Relaxed point defects in Hf4InN (P2/m)

Each is one defect in a periodic cell, named by the atoms that it adds and removes. Nearby atoms may have rearranged, and its site needn't be the most stable one. Unless it was free, the lattice is the bulk crystal's, which may come from another functional.

Mo in place of one Hf atom (Hf47In12MoN12), relaxed in r2SCAN:
72
Lattice="10.8362 0 -0.0323 -16.2543 -9.6822 0.0484 -19.7641 -19.3644 -12.8006" pbc="T T T"
Hf -27.887 -27.428 -12.775
Hf -22.514 -27.434 -12.766
Hf -30.608 -25.826 -12.76
Hf -22.489 -24.213 -12.779
Hf -17.071 -24.194 -12.795
Hf -14.353 -22.581 -12.808
Hf -22.469 -20.979 -12.791
Hf -17.096 -20.973 -12.783
Hf -19.765 -19.362 -12.793
Hf -14.353 -19.363 -12.797
N -26.947 -25.815 -11.48
N -21.535 -25.839 -11.493
N -21.529 -22.592 -11.496
N -16.117 -22.568 -11.509
N -16.126 -19.362 -11.504
N -10.679 -19.363 -11.521
Hf -25.927 -24.198 -10.256
Hf -20.509 -24.209 -10.272
Hf -20.44 -20.971 -10.298
Hf -15.148 -20.947 -10.264
Hf -15.148 -17.778 -10.264
Hf -9.603 -17.754 -10.33
Hf -23.177 -22.583 -10.08
Hf -17.783 -22.559 -10.096
Mo -17.785 -19.362 -10.109
Hf -12.34 -19.363 -10.118
Hf -6.947 -16.165 -10.128
Hf -12.34 -16.143 -10.112
Hf -19.698 -19.363 -7.756
In -22.386 -20.966 -7.653
In -16.982 -20.938 -7.695
Hf -14.319 -19.362 -7.666
In -16.982 -17.786 -7.696
In -11.55 -17.759 -7.685
Hf -14.354 -16.146 -7.698
Hf -8.94 -16.131 -7.709
In -11.581 -14.513 -7.686
In -6.163 -14.53 -7.702
Hf -8.936 -12.896 -7.714
Hf -3.522 -12.912 -7.725
In -2.741 -8.076 -5.164
Hf -16.224 -16.151 -5.076
Hf -21.638 -16.129 -5.058
In -19.003 -14.519 -5.097
In -13.585 -14.524 -5.114
Hf -16.22 -12.914 -5.074
Hf -10.806 -12.891 -5.092
In -13.577 -11.285 -5.132
In -8.158 -11.296 -5.12
Hf -10.796 -9.68 -5.073
Hf -5.369 -9.68 -5.108
In -8.158 -8.065 -5.119
Hf -12.843 -12.901 -2.672
Hf -12.843 -9.68 -2.669
Hf -7.421 -9.68 -2.673
Hf -2.007 -6.46 -2.704
Hf -7.421 -6.446 -2.679
Hf -18.257 -12.914 -2.646
Hf -15.51 -11.293 -2.474
Hf -10.091 -11.295 -2.482
Hf -10.091 -8.066 -2.482
Hf -4.674 -8.068 -2.506
Hf -4.674 -4.834 -2.509
Hf 0.744 -4.845 -2.525
N -9.078 -9.68 -1.252
N -9.075 -6.451 -1.255
N -3.658 -6.455 -1.279
N -3.657 -3.228 -1.271
N 1.76 -3.223 -1.295
N -14.487 -9.68 -1.232
Hf -5.435 -6.438 0.005
Hf -0.017 -3.24 -0.011

Mo in place of one In atom (Hf48In11MoN12), relaxed in r2SCAN:
72
Lattice="10.8362 0 -0.0323 -16.2543 -9.6822 0.0484 -19.7641 -19.3644 -12.8006" pbc="T T T"
Hf -25.176 -25.82 -12.767
Hf -19.764 -22.593 -12.799
Hf -14.346 -22.59 -12.815
Hf -19.758 -19.364 -12.783
N -26.946 -25.825 -11.48
N -21.524 -25.816 -11.513
N -21.528 -22.584 -11.505
N -16.11 -22.599 -11.521
N -16.106 -19.367 -11.529
N -10.692 -19.359 -11.528
Hf -25.932 -24.209 -10.259
Hf -20.518 -24.204 -10.287
Hf -20.514 -20.974 -10.275
Hf -15.1 -20.979 -10.303
Hf -15.111 -17.751 -10.292
Hf -9.689 -17.751 -10.29
Hf -23.183 -22.582 -10.081
Hf -17.764 -22.601 -10.097
Hf -17.764 -19.364 -10.096
Hf -12.36 -19.362 -10.118
Hf -12.36 -16.139 -10.118
Hf -6.928 -16.137 -10.128
In -16.999 -21.001 -7.668
Hf -14.383 -19.365 -7.715
In -11.597 -17.751 -7.684
Hf -14.383 -16.136 -7.715
In -11.57 -14.548 -7.673
In -6.163 -14.501 -7.7
Hf -8.933 -12.904 -7.704
Hf -3.515 -12.915 -7.72
In -22.406 -20.953 -7.641
Hf -19.734 -19.328 -7.59
In -17.063 -17.751 -7.596
Hf -8.898 -16.173 -7.622
Hf -16.3 -16.145 -5.096
In -19.004 -14.565 -5.098
In -13.596 -14.552 -5.126
Hf -16.22 -12.886 -5.066
Hf -10.802 -12.933 -5.082
In -13.586 -11.255 -5.114
In -8.178 -11.267 -5.142
Hf -10.882 -9.674 -5.113
Hf -5.327 -9.627 -5.087
In -8.204 -8.068 -5.141
Mo -2.728 -8.068 -5.06
Hf -21.582 -16.192 -5.039
Hf -18.267 -12.892 -2.67
Hf -12.849 -12.927 -2.686
Hf -12.841 -9.682 -2.706
Hf -7.418 -9.676 -2.695
Hf -7.418 -6.461 -2.695
Hf -2.005 -6.455 -2.738
Hf -15.51 -11.309 -2.467
Hf -10.1 -11.291 -2.494
Hf -10.13 -8.068 -2.517
Hf -4.639 -8.068 -2.494
Hf -4.674 -4.828 -2.499
Hf 0.737 -4.846 -2.526
N -14.495 -9.683 -1.264
N -9.065 -9.673 -1.278
N -9.065 -6.464 -1.278
N -3.659 -6.454 -1.296
N -3.653 -3.218 -1.286
N 1.765 -3.237 -1.302
Hf -10.838 -9.679 0.013
Hf -8.131 -8.068 0.023
Hf -2.707 -8.068 -0.005
Hf -0.002 -6.458 -0.019
Hf -8.13 -4.846 0.025
Hf -2.708 -4.841 -0.003
Hf 2.71 -1.614 -0.019
Hf 8.125 -1.609 -0.024

Mo in place of one N atom (Hf48In12MoN11), relaxed in r2SCAN:
72
Lattice="10.8362 0 -0.0323 -16.2543 -9.6822 0.0484 -19.7641 -19.3644 -12.8006" pbc="T T T"
Hf -22.464 -24.205 -12.756
Hf -14.354 -19.364 -12.776
Hf -33.308 -27.42 -12.657
Hf -27.883 -27.433 -12.733
Hf -30.592 -25.831 -12.726
Hf -25.159 -25.827 -12.71
Hf -27.882 -24.206 -12.74
Hf -25.174 -22.58 -12.742
Hf -19.741 -22.584 -12.727
Hf -22.465 -20.978 -12.749
Hf -17.054 -20.991 -12.705
Hf -19.76 -19.364 -12.714
N -21.509 -25.817 -11.46
N -21.521 -22.582 -11.462
N -16.091 -22.594 -11.476
N -10.701 -19.364 -11.476
N -26.939 -25.829 -11.446
N -16.095 -19.364 -11.445
Hf -25.946 -24.201 -10.222
Hf -20.528 -24.21 -10.238
Hf -20.533 -20.974 -10.215
Hf -15.092 -20.975 -10.236
Hf -15.092 -17.753 -10.236
Hf -9.697 -17.754 -10.247
Hf -23.199 -22.617 -10.075
Hf -17.759 -22.611 -10.064
Hf -17.796 -19.364 -10.05
Hf -12.366 -19.364 -10.067
Hf -12.363 -16.111 -10.108
Hf -6.923 -16.118 -10.097
In -22.386 -21.074 -7.702
In -16.97 -21.001 -7.65
In -16.97 -17.728 -7.65
In -11.55 -17.655 -7.734
Hf -14.353 -16.149 -7.676
Hf -8.934 -16.043 -7.72
Hf -3.516 -13.004 -7.736
Hf -8.935 -12.897 -7.692
Hf -14.365 -19.364 -7.624
In -11.574 -14.55 -7.629
In -6.156 -14.496 -7.645
Hf -19.823 -19.364 -7.471
Hf -6.005 -9.682 -5.389
In -18.694 -17.453 -5.285
In -13.276 -11.594 -5.301
In -13.529 -14.563 -5.093
In -18.947 -14.484 -5.077
Hf -10.907 -9.682 -5.053
Hf -21.559 -16.328 -4.97
Hf -16.164 -15.971 -5.021
Hf -10.746 -13.076 -5.037
Hf -16.141 -12.718 -4.986
In -8.345 -11.361 -5.033
In -8.345 -8.004 -5.033
Mo -3.86 -9.682 -4.182
Hf -2.02 -6.499 -2.657
Hf -18.249 -12.928 -2.613
Hf -12.856 -12.866 -2.625
Hf -7.399 -9.682 -2.632
Hf -7.413 -6.437 -2.646
Hf -12.748 -9.682 -2.51
Hf -10.087 -11.301 -2.448
Hf -10.087 -8.063 -2.448
Hf -4.683 -4.849 -2.433
Hf 0.735 -4.833 -2.45
Hf -15.607 -11.363 -2.303
Hf -4.771 -8.001 -2.335
N -9.055 -9.682 -1.228
N -9.062 -6.457 -1.224
N -3.627 -6.445 -1.214
N -3.644 -3.225 -1.24
N 1.792 -3.237 -1.23
